Relaxed point defects in SbAs4Ga5 (P21)

Each is one defect in a periodic cell, named by the atoms that it adds and removes. Nearby atoms may have rearranged, and its site needn't be the most stable one. Unless it was free, the lattice is the bulk crystal's, which may come from another functional.

One interstitial As atom (As25Ga30Sb6, charge +3), loosely relaxed in r2SCAN+rVV10:
61
Lattice="6.9981 -6.6713 -0.0006 -3.5006 0 10.1028 -6.9981 -13.3425 0.0006" pbc="T T T"
As 2.363 -10.855 0.002
As -2.337 -7.488 0.013
As 4.645 -7.512 0.022
Ga -2.43 -16.65 0.123
Ga 4.63 -9.985 0.119
Ga -2.203 -9.908 0.181
As 0.148 -18.727 0.272
Sb -5.83 -14.152 2.042
Sb 1.182 -14.15 2.001
Ga -1.272 -13.294 2.049
Ga 1.177 -10.143 2.014
Sb 1.141 -7.526 2.012
Ga 1.089 -3.479 1.952
As -1.225 -17.555 2.106
As -1.169 -10.853 2.138
Ga -5.8 -10.07 2.132
Ga -1.298 -6.614 2.051
As -1.232 -4.159 2.1
Ga 5.546 -6.751 2.196
As 2.335 -10.877 4.031
As 2.325 -4.15 4.011
As -2.33 -14.145 4.072
As -4.597 -10.847 4.077
Ga -2.318 -9.945 4.102
As -2.339 -7.494 4.072
Ga -2.382 -3.357 4.104
Ga -2.438 -16.572 4.223
Ga -4.602 -13.28 4.195
As 4.562 -7.558 4.209
Ga -4.606 -6.649 4.177
Ga 2.308 -6.625 4.152
Ga 1.054 -3.27 5.887
As -1.114 -17.534 6.001
Ga -1.109 -13.282 6.027
Ga 1.121 -9.996 5.953
Ga -5.863 -9.933 5.961
Ga -1.166 -6.673 6.045
As -1.166 -4.208 6.041
As -5.854 -14.197 6.079
Ga -8.143 -13.326 6.075
As -1.16 -10.827 6.052
As -5.837 -7.502 6.087
As 1.111 -7.54 6.061
Ga -2.165 -16.6 7.998
As -2.258 -14.168 7.99
As -2.294 -7.527 8.025
Ga 2.319 -6.847 8.039
As -2.303 -0.871 8.036
Sb -4.646 -17.53 8.054
Ga -4.59 -13.48 8.057
Sb -4.661 -10.869 8.088
Ga -2.191 -9.969 8.097
Ga -4.622 -6.811 8.1
Sb -4.658 -4.191 8.088
Ga -2.21 -3.333 8.061
Ga -7.942 -13.411 9.919
Ga -1.105 -13.303 9.953
As -8.097 -10.874 10.041
Ga -1.145 -6.655 9.986
As -5.71 -14.227 10.101
As -1.173 -4.204 10.088

One interstitial As atom (As25Ga30Sb6, charge -1), loosely relaxed in r2SCAN+rVV10:
61
Lattice="6.9981 -6.6713 -0.0006 -3.5006 0 10.1028 -6.9981 -13.3425 0.0006" pbc="T T T"
Ga -2.521 -9.904 0.015
As -2.39 -7.472 0.021
As 4.65 -7.501 0.029
As 2.344 -4.213 0.02
Ga -2.386 -16.714 0.102
As 2.45 -10.788 0.171
Ga 4.716 -9.955 0.168
As -0.787 -11.228 0.885
Sb -5.843 -14.193 2.019
Sb 1.177 -14.214 2.035
Ga -1.311 -13.384 1.954
Ga -5.843 -10.148 1.979
Ga 1.176 -3.478 2.041
As -1.197 -17.497 2.096
Sb 1.117 -7.516 2.052
Ga -1.334 -6.632 2.072
Ga 5.703 -6.606 2.052
As -1.153 -4.172 2.139
Ga 1.227 -10.104 2.211
As -0.631 -11.203 3.41
As -4.634 -10.85 3.971
As 2.378 -4.202 4.041
Ga -2.358 -16.631 4.091
As -2.347 -14.155 4.069
As -2.38 -7.462 4.123
As 4.671 -7.489 4.09
Ga -4.624 -13.301 4.166
As 2.54 -10.776 4.169
Ga 2.368 -6.662 4.185
Ga -4.652 -6.552 4.185
Ga -2.203 -3.289 4.177
Ga -2.392 -9.902 4.286
Ga -5.894 -9.904 5.826
As -1.152 -17.482 6.037
Ga -8.137 -13.288 6.043
Ga -1.177 -13.218 6.039
Ga 1.101 -9.987 6.003
Ga 1.203 -3.295 5.976
As -5.852 -14.181 6.083
As -5.887 -7.454 6.086
As 1.138 -7.527 6.108
Ga -1.143 -6.645 6.073
As -1.038 -4.176 6.096
As -1.206 -10.766 6.326
As -2.316 -14.137 8.036
Sb -4.715 -10.792 7.959
As -2.299 -0.863 8.007
Sb -4.613 -17.558 8.097
Ga -2.207 -16.59 8.071
Ga -4.668 -13.431 8.103
As -2.321 -7.503 8.062
Ga -4.66 -6.784 8.123
Ga 2.358 -6.832 8.109
Sb -4.609 -4.169 8.126
Ga -2.156 -3.313 8.083
Ga -2.254 -9.941 8.339
Ga -8.129 -13.338 9.966
Ga -1.159 -13.233 10.011
Ga -1.145 -6.659 10.013
As -5.892 -14.29 10.05
As -8.212 -10.881 10.062

One interstitial As atom (As25Ga30Sb6, charge -3), relaxed in r2SCAN+rVV10:
61
Lattice="6.9981 -6.6713 -0.0006 -3.5006 0 10.1028 -6.9981 -13.3425 0.0006" pbc="T T T"
As 2.39 -10.914 0
Ga -2.351 -16.662 0.083
Ga 4.671 -10.015 0.088
As -2.361 -7.562 0.059
Ga -2.346 -10.02 0.158
Sb 1.071 -14.235 1.852
Ga -1.315 -13.277 1.917
Ga 1.119 -9.985 1.919
Sb 1.165 -7.374 1.887
Ga 1.176 -3.562 1.947
As -1.186 -17.549 2.042
Sb -5.791 -14.253 1.961
Ga -5.842 -10.171 1.987
Ga 5.757 -6.666 2.006
As -1.22 -10.866 2.124
As -1.186 -4.188 2.058
Ga -2.107 -6.451 2.208
Ga -4.219 -6.299 3.313
As -0.982 -7.883 3.801
As 2.277 -10.7 3.944
Ga -2.343 -16.67 4.039
As -2.294 -14.188 3.985
As -4.687 -10.898 4.019
As 4.692 -7.489 4.031
As 2.382 -4.234 3.978
Ga -2.393 -3.266 3.99
Ga -4.586 -13.352 4.095
Ga 2.371 -6.73 4.114
Ga -2.478 -9.794 4.163
As -3.68 -7.639 5.184
Ga -1.111 -13.281 5.94
Ga 1.096 -9.895 5.92
Ga -1.355 -6.695 5.924
As -1.19 -4.211 5.939
Ga 1.117 -3.384 5.901
As -1.168 -17.574 6.004
As -5.8 -14.246 6.014
Ga -8.078 -13.364 5.971
As -1.174 -10.828 6.01
Ga -5.905 -10.037 5.997
As 1.187 -7.449 6.155
As -5.91 -7.628 6.307
As -2.288 -14.224 7.871
Ga -2.183 -16.662 8.033
Ga -4.615 -13.515 8.04
Ga 2.535 -6.856 8.047
Sb -4.64 -4.242 8.033
Ga -2.172 -3.366 8.013
As -2.164 -0.91 7.96
Sb -4.62 -17.567 8.063
Sb -4.616 -10.897 8.101
Ga -2.138 -9.998 8.097
As -2.172 -7.543 8.115
Ga -4.563 -6.878 8.233
Ga -1.133 -13.391 9.849
Ga -8.092 -13.34 9.929
As -5.843 -14.218 10.032
As 1.339 -7.564 10.049
Ga -0.896 -6.693 9.996
As -1.087 -4.229 10.032
As -8.13 -10.889 10.066

One interstitial As atom (As25Ga30Sb6, charge +2, atomic moments summing to 0.6 μB), loosely relaxed in r2SCAN+rVV10:
61
Lattice="6.9981 -6.6713 -0.0006 -3.5006 0 10.1028 -6.9981 -13.3425 0.0006" pbc="T T T"
As -2.209 -14.251 0.018
As 2.355 -10.847 0.007
As -2.351 -7.492 0.016
As 4.667 -7.501 0.02
Ga 4.621 -9.968 0.128
Ga -2.384 -16.692 0.167
Ga -2.19 -9.917 0.177
As 0.296 -18.874 0.259
Sb 1.167 -14.188 2.004
Ga 1.173 -10.136 2.025
Sb 1.149 -7.515 2.01
Ga -1.298 -6.614 2.047
Ga 1.099 -3.487 1.963
Sb -5.82 -14.153 2.064
Ga -1.28 -13.304 2.07
As -1.166 -10.86 2.138
Ga -5.876 -10.132 2.071
As -1.23 -4.158 2.094
As -1.281 -17.5 2.213
Ga 5.566 -6.662 2.179
As 2.34 -10.882 4.031
As -4.633 -10.816 4.049
As 2.289 -4.129 4.046
As -2.343 -14.132 4.101
Ga -2.339 -9.955 4.09
As -2.342 -7.499 4.07
Ga -2.38 -3.345 4.098
Ga -2.453 -16.572 4.175
Ga -4.591 -13.238 4.213
As 4.564 -7.543 4.164
Ga -4.618 -6.66 4.164
Ga 2.306 -6.603 4.159
Ga 1.054 -3.276 5.94
As -1.16 -17.514 6.011
Ga -8.141 -13.308 6.025
Ga -1.117 -13.269 6.039
As -1.158 -10.814 6.046
Ga 1.126 -9.991 5.952
Ga -5.901 -9.942 5.955
Ga -1.162 -6.675 6.038
As -1.17 -4.211 6.035
As -5.859 -14.189 6.074
As -5.845 -7.503 6.088
As 1.119 -7.536 6.068
Ga -2.167 -16.603 8.024
As -2.266 -14.164 8.003
As -2.295 -7.519 8.027
Ga 2.359 -6.842 8.047
As -2.277 -0.914 7.961
Sb -4.641 -17.534 8.078
Ga -4.605 -13.478 8.069
Sb -4.654 -10.861 8.075
Ga -2.188 -9.963 8.091
Ga -4.632 -6.811 8.104
Sb -4.668 -4.191 8.1
Ga -2.21 -3.36 8.057
Ga -7.93 -13.431 9.83
Ga -1.127 -13.299 9.976
As -8.049 -10.861 10.024
Ga -1.127 -6.644 9.982
As -1.154 -4.194 10.093

One interstitial As atom (As25Ga30Sb6, charge -2, atomic moments summing to 0.6 μB), loosely relaxed in r2SCAN+rVV10:
61
Lattice="6.9981 -6.6713 -0.0006 -3.5006 0 10.1028 -6.9981 -13.3425 0.0006" pbc="T T T"
As -2.363 -7.555 0.027
Ga -2.356 -16.658 0.088
Ga -2.366 -10.01 0.132
Ga 4.66 -10 0.087
Sb 1.091 -14.217 1.902
Ga -1.321 -13.301 1.94
Ga 1.117 -10.015 1.918
Sb 1.118 -7.4 1.914
As -1.189 -17.535 2.045
Sb -5.799 -14.237 1.959
Ga -5.846 -10.158 1.979
Ga 5.756 -6.647 2.012
Ga 1.174 -3.53 1.957
As -1.226 -10.878 2.088
As -1.181 -4.175 2.051
Ga -2.075 -6.451 2.183
Ga -4.167 -6.309 3.376
As -1.005 -7.913 3.801
As 2.295 -10.703 3.94
Ga -2.351 -16.67 4.04
As -2.326 -14.192 3.997
As -4.697 -10.901 4.012
As 4.714 -7.49 4.039
As 2.374 -4.226 3.977
Ga -2.377 -3.264 3.991
Ga -4.615 -13.351 4.108
Ga -2.439 -9.917 4.118
Ga 2.411 -6.714 4.095
As -3.583 -7.697 5.224
Ga -1.12 -13.314 5.945
Ga 1.096 -9.912 5.909
As -1.181 -4.209 5.944
Ga 1.114 -3.369 5.9
As -1.185 -17.573 6.007
As -5.815 -14.239 6.036
Ga -8.098 -13.358 6.001
As -1.162 -10.857 6.008
Ga -5.919 -10.058 5.992
Ga -1.139 -6.693 5.953
As 1.267 -7.469 6.144
As -5.898 -7.643 6.207
As -2.283 -14.226 7.902
Ga -2.189 -16.663 8.04
Ga -4.609 -13.509 8.047
Sb -4.652 -4.228 8.028
Ga -2.185 -3.363 8.014
As -2.199 -0.906 7.982
Sb -4.633 -17.553 8.062
Sb -4.619 -10.89 8.093
Ga -2.149 -9.99 8.07
As -2.205 -7.527 8.064
Ga 2.504 -6.829 8.104
Ga -4.608 -6.864 8.167
Ga -1.141 -13.374 9.872
Ga -8.086 -13.339 9.933
As -5.837 -14.217 10.039
Ga -0.971 -6.649 9.966
As -1.104 -4.2 10.04
As -8.139 -10.889 10.065
As -1.12 -10.897 10.082
As 1.272 -7.544 10.082

One interstitial Sb atom (As24Ga30Sb7, charge +1), relaxed in r2SCAN+rVV10:
61
Lattice="6.9981 -6.6713 -0.0006 -3.5006 0 10.1028 -6.9981 -13.3425 0.0006" pbc="T T T"
As -2.16 -14.301 0.047
As 2.329 -10.873 0.017
As -2.346 -7.501 0.033
As 4.645 -7.506 0.033
Ga 4.576 -9.965 0.147
Ga -2.374 -16.732 0.154
Ga -2.225 -9.926 0.196
Sb -6.238 -11.674 0.345
Sb 1.15 -14.191 2.046
Ga 1.132 -10.145 2.028
Sb 1.138 -7.518 2.028
Ga 1.099 -3.462 1.967
Sb -5.813 -14.117 2.072
Ga -1.299 -13.295 2.11
Ga 5.605 -6.655 2.132
Ga -1.301 -6.603 2.055
As -1.231 -4.144 2.087
As -1.203 -10.854 2.161
As -1.478 -17.519 2.268
Ga -6.107 -10.086 2.356
As 2.349 -10.885 4.011
Ga -2.603 -16.566 4.142
As -2.37 -14.131 4.133
As -4.652 -10.811 4.141
Ga -2.363 -9.946 4.112
As -2.346 -7.491 4.085
As 4.576 -7.533 4.13
As 2.17 -4.142 4.079
Ga -2.385 -3.328 4.088
Ga -4.618 -13.24 4.234
Ga -4.626 -6.659 4.191
Ga 2.309 -6.618 4.182
As -1.195 -17.501 5.871
Ga 1.154 -9.988 5.932
Ga -8.179 -13.291 6.023
As -1.117 -10.824 6.023
Ga -5.901 -9.966 6.04
Ga -1.15 -6.67 6.048
As -1.217 -4.212 6.038
Ga 0.986 -3.236 5.976
As -5.887 -14.147 6.116
Ga -1.114 -13.286 6.063
As -5.847 -7.518 6.114
As 1.132 -7.538 6.102
Ga -2.164 -16.623 7.891
As -2.332 -0.959 7.933
Sb -4.669 -17.527 8.043
As -2.263 -14.191 8.02
As -2.287 -7.509 8.039
Ga -2.276 -3.391 8.049
Ga -4.598 -13.45 8.099
Sb -4.528 -10.825 8.11
Ga -2.098 -9.95 8.059
Ga -4.639 -6.827 8.124
Ga 2.348 -6.813 8.114
Sb -4.719 -4.212 8.118
As -7.479 -11.196 9.234
Ga -7.906 -13.638 9.765
Ga -1.123 -13.336 9.998
Ga -1.129 -6.634 10.003
As -1.172 -4.177 10.083

One interstitial Sb atom (As24Ga30Sb7, charge +3), relaxed in r2SCAN+rVV10:
61
Lattice="6.9981 -6.6713 -0.0006 -3.5006 0 10.1028 -6.9981 -13.3425 0.0006" pbc="T T T"
As -2.362 -14.178 0.022
As -2.164 -7.57 0.002
Ga -2.366 -16.67 0.115
Sb 0.018 -12.268 0.062
Ga -2.407 -9.991 0.12
Ga 4.769 -9.907 0.14
Sb -5.85 -14.188 1.975
Ga -5.892 -10.166 1.957
Sb 1.178 -7.48 1.992
Ga 5.7 -6.611 2.033
Ga 1.155 -3.466 1.991
As -1.221 -17.501 2.092
Sb 1.208 -14.21 2.086
As -1.213 -10.858 2.141
Ga 1.2 -10.073 2.081
Ga -1.263 -6.608 2.061
As -1.185 -4.169 2.106
Ga -1.418 -13.418 2.266
As -4.677 -10.832 3.999
As 4.646 -7.496 4.045
As 2.325 -4.213 3.994
Ga -2.405 -16.703 4.08
Ga -4.693 -13.29 4.117
As 2.384 -10.819 4.056
As -2.334 -7.47 4.072
Ga -2.331 -3.28 4.079
As -2.449 -14.233 4.245
Ga -2.432 -9.907 4.173
Ga 2.38 -6.654 4.15
Ga -4.587 -6.575 4.212
Ga -6.007 -9.912 5.791
Ga 1.11 -3.361 5.918
As -1.209 -17.53 6.031
As -5.956 -14.243 5.958
Ga -8.214 -13.326 6.021
As -1.125 -10.82 6.005
Ga 1.14 -9.927 5.956
Ga -1.109 -6.624 6.023
As -1.166 -4.17 6.024
Ga -1.14 -13.267 6.076
As -5.865 -7.505 6.078
As 1.167 -7.494 6.076
Ga -4.77 -13.542 7.903
Sb -4.705 -10.809 7.948
As -2.304 -14.17 8.045
Ga -2.169 -9.928 8.022
As -2.255 -7.494 7.994
As -2.299 -0.855 8.005
Sb -4.661 -17.523 8.072
Ga -2.224 -16.651 8.071
Ga -4.581 -6.799 8.052
Ga 2.372 -6.802 8.091
Sb -4.641 -4.188 8.073
Ga -2.184 -3.3 8.064
Ga -8.151 -13.294 9.949
Ga -0.877 -13.4 9.985
Ga -1.104 -6.62 9.957
As -8.16 -10.852 10.077
As -1.073 -10.843 10.079
As 1.161 -7.48 10.1
As -1.143 -4.168 10.087

One interstitial Sb atom (As24Ga30Sb7, charge -1), loosely relaxed in r2SCAN+rVV10:
61
Lattice="6.9981 -6.6713 -0.0006 -3.5006 0 10.1028 -6.9981 -13.3425 0.0006" pbc="T T T"
As -2.409 -14.121 0.006
Ga -2.437 -16.579 0.06
Ga 4.719 -9.988 0.061
Ga -2.486 -9.915 0.364
Ga 0.917 -16.656 1.662
Sb 1.042 -14.091 1.946
Ga 1.366 -10.152 1.94
Ga 1.141 -3.47 1.939
As -1.299 -17.538 1.956
Sb -5.848 -14.184 2.004
Ga -1.423 -13.129 2.034
Sb 1.177 -7.52 1.983
Ga -1.302 -6.66 2.011
Ga 5.688 -6.65 1.984
As -0.958 -10.71 2.125
As -1.178 -4.202 2.051
Sb -4.091 -11.176 2.614
Ga -2.328 -16.648 3.958
As 2.435 -10.877 4.003
As 4.641 -7.514 4.03
As 2.364 -4.148 3.97
Ga -2.307 -3.323 4.043
As -2.321 -14.202 4.058
Ga -2.212 -9.935 4.131
As -2.361 -7.501 4.054
Ga -4.649 -6.679 4.11
Ga 2.375 -6.602 4.12
Ga -4.641 -13.451 4.261
As -4.139 -11.25 5.311
As -1.163 -17.546 5.885
Ga 1.271 -9.946 5.943
Ga 1.129 -3.368 5.942
Ga -8.172 -13.348 6.007
Ga -1.16 -13.238 5.998
As 1.159 -7.493 6.046
Ga -1.165 -6.667 6.015
As -1.134 -4.2 5.992
As -0.979 -10.775 6.062
Ga -5.944 -9.948 6.124
As -5.876 -7.506 6.058
As -5.916 -14.278 6.157
Ga -2.264 -16.548 7.794
As -2.343 -14.107 7.951
Ga -2.207 -9.997 8.045
As -2.306 -7.54 7.994
Sb -4.551 -4.211 8.049
Ga -2.141 -3.309 8.022
As -2.314 -0.865 7.99
Sb -4.656 -17.525 8.071
Ga -4.695 -13.395 8.106
Ga -4.651 -6.836 8.07
Ga 2.358 -6.804 8.069
Sb -4.712 -10.784 8.346
As -8.239 -10.755 9.781
Ga -1.147 -13.281 9.941
Ga -8.181 -13.218 9.932
Ga -1.123 -6.651 9.937
As -1.03 -10.838 10.011
As -1.147 -4.201 10.045
As -5.888 -7.493 10.099
As 1.147 -7.538 10.058

One interstitial Sb atom (As24Ga30Sb7, charge -3), loosely relaxed in r2SCAN+rVV10:
61
Lattice="6.9981 -6.6713 -0.0006 -3.5006 0 10.1028 -6.9981 -13.3425 0.0006" pbc="T T T"
As -2.363 -14.189 0.004
As 4.844 -7.432 0.022
Ga -2.386 -10.005 0.1
Ga 4.695 -9.88 0.09
Ga -2.366 -16.646 0.164
Sb 1.031 -7.553 1.547
Sb 1.066 -14.208 1.939
Ga 1.176 -10.128 1.895
Ga -1.415 -6.706 1.92
Sb -5.875 -14.265 2.028
Ga -1.347 -13.281 2.019
Ga -5.861 -10.161 1.989
As -1.21 -4.251 2.043
Ga 1.148 -3.576 1.99
As -1.19 -17.542 2.122
As -1.182 -10.844 2.057
Ga 5.657 -6.664 2.127
As 2.359 -10.917 3.945
As -4.64 -10.856 4
Ga -2.338 -9.971 4.05
As -2.48 -7.517 4.006
As 2.418 -4.177 3.999
Ga -2.334 -16.619 4.082
As -2.346 -14.161 4.056
Ga -4.623 -13.316 4.122
Ga -4.718 -6.684 4.069
Ga -2.325 -3.387 4.06
As 4.785 -7.58 4.151
Sb 0.849 -7.704 4.333
Ga 2.878 -6.35 5.043
Ga -5.882 -9.986 5.948
Ga 1.119 -9.935 5.863
Ga -1.082 -6.677 5.927
Ga 1.197 -3.284 5.922
As -1.145 -17.563 6.029
Ga -1.183 -13.322 6.016
As -1.152 -10.873 5.992
As -5.903 -7.522 6.043
As -1.071 -4.211 6.006
As -5.747 -14.179 6.09
Ga -8.021 -13.396 6.073
As 0.571 -7.966 7.346
Ga 2.597 -6.679 7.459
As -2.43 -7.458 7.92
As -2.324 -14.221 7.983
Ga -2.118 -9.885 8.029
Sb -4.64 -4.217 8.042
Ga -2.164 -3.361 8.036
As -2.201 -0.905 8.029
Sb -4.668 -17.518 8.122
Ga -2.212 -16.679 8.058
Ga -4.631 -13.467 8.117
Sb -4.592 -10.838 8.073
Ga -4.745 -6.84 8.111
Ga -0.932 -6.662 9.754
Ga -1.206 -13.288 9.918
Ga -8.143 -13.364 10.009
As -1.076 -10.853 10.02
As -6.016 -7.566 10.04
As -8.15 -10.901 10.087
As -1.115 -4.209 10.074

One interstitial Sb atom (As24Ga30Sb7, charge +2, atomic moments summing to 0.6 μB), loosely relaxed in r2SCAN+rVV10:
61
Lattice="6.9981 -6.6713 -0.0006 -3.5006 0 10.1028 -6.9981 -13.3425 0.0006" pbc="T T T"
As -2.183 -7.581 0.009
As 4.658 -7.485 -0.001
Ga -2.358 -16.656 0.114
Sb 0.019 -12.294 0.06
Ga 4.749 -9.917 0.144
Ga -2.387 -10.013 0.16
Sb -5.841 -14.186 1.971
Ga -5.878 -10.163 1.972
Sb 1.166 -7.499 1.994
Ga 5.705 -6.609 2.027
Ga 1.149 -3.467 1.997
As -1.214 -17.499 2.087
Sb 1.207 -14.202 2.073
Ga 1.138 -10.106 2.07
Ga -1.275 -6.618 2.067
As -1.189 -4.176 2.106
Ga -1.419 -13.34 2.241
As -1.276 -10.809 2.239
As -4.688 -10.815 4.03
As 4.647 -7.503 4.038
As 2.329 -4.219 3.993
Ga -2.4 -16.696 4.073
Ga -4.691 -13.275 4.12
As 2.358 -10.801 4.052
As -2.348 -7.435 4.1
Ga 2.375 -6.665 4.146
Ga -2.342 -3.289 4.075
As -2.445 -14.227 4.196
Ga -2.441 -9.868 4.192
Ga -4.597 -6.551 4.207
Ga -6.015 -9.913 5.82
Ga 1.122 -3.354 5.92
As -1.203 -17.562 6.01
As -5.93 -14.243 5.969
Ga -8.194 -13.348 6.008
Ga -1.127 -13.279 6.025
As -1.152 -10.822 6.032
Ga 1.114 -9.936 5.967
Ga -1.114 -6.602 6.036
As -1.161 -4.151 6.031
As -5.854 -7.501 6.068
As 1.159 -7.496 6.079
Ga -4.671 -13.549 7.887
Ga -2.204 -16.686 8.042
As -2.243 -14.239 7.966
Sb -4.709 -10.81 7.958
As -2.254 -7.494 8.004
As -2.297 -0.85 8.003
Sb -4.658 -17.527 8.076
Ga -2.174 -9.938 8.05
Ga -4.586 -6.808 8.064
Ga 2.367 -6.802 8.092
Sb -4.642 -4.19 8.078
Ga -2.186 -3.292 8.07
Ga -0.906 -13.41 9.915
Ga -8.129 -13.292 9.944
Ga -1.11 -6.617 9.97
As -5.834 -14.168 10.096
As -8.154 -10.854 10.079
As -1.071 -10.848 10.091
As -1.137 -4.161 10.092

One interstitial Sb atom (As24Ga30Sb7, charge -2, atomic moments summing to 0.5 μB), loosely relaxed in r2SCAN+rVV10:
61
Lattice="6.9981 -6.6713 -0.0006 -3.5006 0 10.1028 -6.9981 -13.3425 0.0006" pbc="T T T"
As -2.357 -14.171 0.003
Ga -2.388 -10.008 0.1
Ga 4.673 -9.851 0.087
Ga -2.358 -16.624 0.167
Sb 1.053 -7.551 1.561
Sb 1.094 -14.204 1.947
Ga 1.153 -10.135 1.867
Ga -1.392 -6.672 1.927
Sb -5.865 -14.237 2.029
Ga -1.33 -13.289 2.02
Ga -5.859 -10.154 1.987
As -1.219 -4.222 2.035
Ga 1.133 -3.54 1.992
As -1.188 -17.534 2.115
As -1.192 -10.846 2.057
Ga 5.656 -6.649 2.104
As 2.371 -10.892 3.924
As -2.344 -14.173 4.048
As -4.645 -10.844 3.999
Ga -2.339 -9.973 4.048
As -2.442 -7.503 4.018
As 2.396 -4.184 3.99
Ga -2.345 -16.628 4.072
Ga -4.612 -13.303 4.124
As 4.749 -7.569 4.123
Ga -4.706 -6.67 4.085
Ga -2.314 -3.365 4.058
Sb 0.82 -7.8 4.347
Ga 2.828 -6.359 5.037
Ga 1.127 -10.092 5.892
Ga -5.883 -9.982 5.947
Ga 1.192 -3.278 5.915
As -1.153 -17.551 6.021
Ga -8.028 -13.38 6.037
Ga -1.194 -13.352 6.022
As -1.176 -10.904 5.99
Ga -1.157 -6.696 5.997
As -1.077 -4.219 5.996
As -5.755 -14.174 6.076
As -5.888 -7.514 6.059
As 0.585 -8.082 7.286
Ga 2.581 -6.688 7.456
As -2.325 -14.238 7.995
Ga -2.127 -9.909 8.028
As -2.392 -7.473 7.993
Ga -2.127 -3.323 8.018
As -2.195 -0.884 8.002
Sb -4.686 -17.518 8.113
Ga -2.22 -16.695 8.059
Ga -4.632 -13.469 8.108
Sb -4.606 -10.843 8.076
Ga -4.724 -6.827 8.125
Sb -4.592 -4.215 8.083
Ga -0.921 -6.597 9.81
Ga -1.189 -13.302 9.918
Ga -8.141 -13.353 10.001
As -1.076 -10.859 10.012
As -8.153 -10.897 10.088
As -5.986 -7.565 10.06
As 1.347 -7.403 10.074
As -1.121 -4.16 10.082

One interstitial Ga atom (As24Ga31Sb6, charge +3), relaxed in r2SCAN+rVV10:
61
Lattice="6.9981 -6.6713 -0.0006 -3.5006 0 10.1028 -6.9981 -13.3425 0.0006" pbc="T T T"
As -4.705 -10.877 0.005
As -2.348 -7.504 0.013
Ga -2.372 -16.692 0.112
Ga -2.418 -10.176 0.063
Ga 4.62 -9.885 0.084
Sb -5.862 -14.156 2.015
Sb 1.131 -14.221 2.015
Ga -1.393 -13.632 2.033
Ga -5.885 -10.169 2.019
Ga 1.226 -10.244 2.021
Sb 1.18 -7.446 2.003
Ga 5.664 -6.621 2.042
Ga -1.346 -6.177 1.983
Ga 1.253 -3.422 2.004
As -1.225 -17.516 2.1
As -1.173 -11.065 2.138
Ga -1.229 -8.654 2.051
As -1.153 -3.842 2.1
As -4.701 -10.872 4.033
As -2.352 -7.48 4.042
As 2.336 -4.18 4.04
Ga -2.369 -16.693 4.108
As -2.404 -14.217 4.134
As 2.391 -10.849 4.06
As 4.631 -7.454 4.093
Ga -4.689 -6.637 4.146
Ga -4.672 -13.326 4.178
Ga -2.422 -10.112 4.193
Ga 2.364 -6.614 4.25
Ga -2.355 -3.23 4.153
Ga -1.137 -13.329 6.034
Ga -5.896 -9.968 5.961
Ga 1.146 -9.985 5.972
Ga -1.097 -6.636 6.025
As -1.143 -4.175 6.036
Ga 1.12 -3.286 5.96
As -1.15 -17.513 6.05
As -5.876 -14.187 6.099
Ga -8.155 -13.299 6.062
As -1.115 -10.86 6.077
As -5.848 -7.524 6.095
As 1.148 -7.542 6.114
As -2.282 -14.192 8.015
As -2.3 -7.54 7.959
As -2.322 -0.857 8.007
Sb -4.64 -17.524 8.079
Ga -2.196 -16.634 8.064
Ga -4.63 -13.511 8.095
Sb -4.613 -10.884 8.054
Ga -2.181 -9.976 8.091
Ga -4.609 -6.809 8.076
Ga 2.359 -6.788 8.106
Sb -4.638 -4.194 8.112
Ga -2.194 -3.295 8.067
Ga -1.138 -6.611 9.871
As -5.911 -14.234 10.05
Ga -8.169 -13.331 9.962
Ga -1.181 -13.318 9.994
As -1.106 -10.86 10.093
As 1.117 -7.462 10.098
As -1.149 -4.182 10.081

One interstitial Ga atom (As24Ga31Sb6, charge +1), relaxed in r2SCAN+rVV10:
61
Lattice="6.9981 -6.6713 -0.0006 -3.5006 0 10.1028 -6.9981 -13.3425 0.0006" pbc="T T T"
As -2.363 -14.173 0.001
As -2.32 -7.511 0.016
As 4.654 -7.516 0.009
Ga -2.49 -16.699 0.105
Ga -2.354 -9.956 0.137
Ga 4.642 -9.969 0.136
Sb -5.842 -14.193 2.018
Ga 1.15 -10.146 2.001
Sb 1.159 -7.527 2.022
Ga -1.287 -6.625 2.049
Ga 5.699 -6.638 2.036
Ga 1.126 -3.473 2.015
As -1.189 -17.514 2.056
Sb 1.232 -14.139 2.119
Ga -1.286 -13.286 2.059
As -1.191 -10.837 2.088
Ga -5.79 -10.149 2.11
As -1.207 -4.176 2.096
Ga -2.344 -16.645 4.04
As 2.358 -10.82 4.026
As 2.372 -4.185 3.997
As -2.326 -14.183 4.076
As -4.575 -10.882 4.069
Ga -2.307 -9.964 4.083
As -2.301 -7.502 4.091
As 4.662 -7.505 4.072
Ga -2.349 -3.299 4.074
Ga -4.603 -13.331 4.157
Ga 2.39 -6.637 4.153
Ga -4.539 -6.579 4.261
As -1.08 -17.543 5.934
Ga 1.129 -3.314 5.909
Ga -8.121 -13.338 6.016
Ga -1.089 -13.278 5.989
As -1.125 -10.813 6.033
Ga -5.82 -9.964 5.952
Ga 1.151 -9.952 5.96
Ga -1.11 -6.635 6.046
As -1.146 -4.165 6.024
As -5.839 -14.207 6.063
As -5.82 -7.513 6.103
As 1.179 -7.502 6.084
Ga -2.131 -16.705 7.935
Sb -4.659 -17.556 8.043
As -2.26 -14.184 7.977
Ga -4.648 -13.45 8.047
As -2.279 -7.523 8.009
As -2.273 -0.838 8.009
Sb -4.634 -10.843 8.105
Ga -2.178 -9.969 8.075
Ga -4.614 -6.801 8.115
Ga 2.374 -6.846 8.108
Sb -4.64 -4.179 8.093
Ga -2.195 -3.29 8.053
Ga -3.484 -15.539 10.045
Ga -8.16 -13.281 9.985
Ga -1.081 -13.293 9.987
Ga -1.128 -6.672 9.981
As -8.132 -10.827 10.09
As -1.127 -10.844 10.099
As -1.227 -4.223 10.09
